Relaxed structures: In0.75Al0.1875Ga0.0625As0.75Sb0.25/Al0.125Ga0.875Sb on GaSb(001)

Each layer is strained to the substrate's lattice, and an alloy is one quasirandom cell.

A superlattice of the two layers (Al9As17Ga22In17Sb31), relaxed in r2SCAN:
96
Lattice="8.6394 0 0 0 8.6394 0 0 0 36.5721" pbc="T T T"
Al 4.291 4.344 0.637
In 0.04 4.375 0.632
In 0.013 8.579 0.751
Al 4.308 8.606 0.811
Sb 6.403 4.347 2.2
As 2.238 8.515 2.219
As 6.402 8.613 2.166
Sb 2.249 4.447 2.308
In 2.125 2.033 3.725
In 6.524 2.058 3.763
Ga 2.199 6.628 3.833
In 6.439 6.589 3.856
As 0.113 6.542 5.211
As 0.023 2.112 5.287
As 4.206 6.651 5.336
Sb 4.306 2.042 5.418
In 0.111 4.344 6.719
In 4.211 4.453 6.799
Al 4.297 8.537 6.931
In 0.019 8.621 6.853
As 2.257 8.618 8.303
As 6.378 8.602 8.277
As 2.151 4.329 8.4
Sb 6.49 4.337 8.367
In 6.408 2.025 9.937
In 2.216 2.111 9.862
In 2.205 6.517 9.881
In 6.425 6.598 9.965
As 0.022 2.074 11.334
As 0.019 6.558 11.316
As 4.292 6.524 11.537
As 4.278 2.097 11.554
In 0.025 4.337 12.69
Al 4.299 4.322 12.755
In 0.046 8.607 12.937
Al 4.287 8.614 12.961
Sb 6.418 4.328 14.295
As 6.395 8.616 14.295
Sb 2.226 4.421 14.382
As 2.255 8.528 14.426
In 2.109 2.075 15.888
In 6.535 2.061 15.881
In 6.456 6.567 15.95
Ga 2.191 6.563 15.957
As 0.103 6.515 17.363
As 4.226 6.518 17.432
As 0.003 2.133 17.463
Sb 4.322 2.138 17.544
Ga 0.027 4.351 18.722
Al 0.026 8.616 18.746
Ga 4.297 4.456 18.836
Ga 4.293 8.513 18.916
Sb 2.135 4.348 20.341
Sb 6.507 4.378 20.286
Sb 6.514 8.586 20.327
Sb 2.124 8.619 20.385
Al 6.484 2.168 21.8
Ga 2.156 2.171 21.86
Ga 2.127 6.474 21.907
Ga 6.516 6.472 21.892
Sb 4.326 2.168 23.372
Sb 8.633 2.167 23.382
Sb 4.325 6.474 23.386
Sb 8.637 6.473 23.45
Ga -0.001 0.015 24.932
Ga 4.321 0.003 24.914
Ga 4.322 4.319 24.916
Ga 8.639 4.305 24.941
Sb 2.165 4.315 26.448
Sb 2.161 0.005 26.454
Sb 6.479 0.005 26.457
Sb 6.475 4.315 26.451
Ga 2.16 2.167 27.982
Ga 6.482 2.167 27.983
Ga 2.158 6.473 27.977
Ga 6.484 6.472 27.979
Sb 0.001 2.176 29.518
Sb 4.321 2.168 29.494
Sb 0.002 6.465 29.521
Sb 4.32 6.474 29.498
Ga 4.322 0.006 31.001
Al 8.635 0.003 31.05
Ga 4.32 4.316 31.029
Ga 0 4.318 31.082
Sb 2.194 0.009 32.547
Sb 6.444 0.017 32.56
Sb 2.19 4.311 32.59
Sb 6.45 4.311 32.593
Ga 2.201 2.136 34.116
Ga 2.219 6.503 34.077
Ga 6.421 6.5 34.075
Al 6.43 2.145 34.16
Sb 0 6.513 35.476
Sb 0.024 2.128 35.592
Sb 4.32 6.519 35.694
Sb 4.285 2.114 35.764
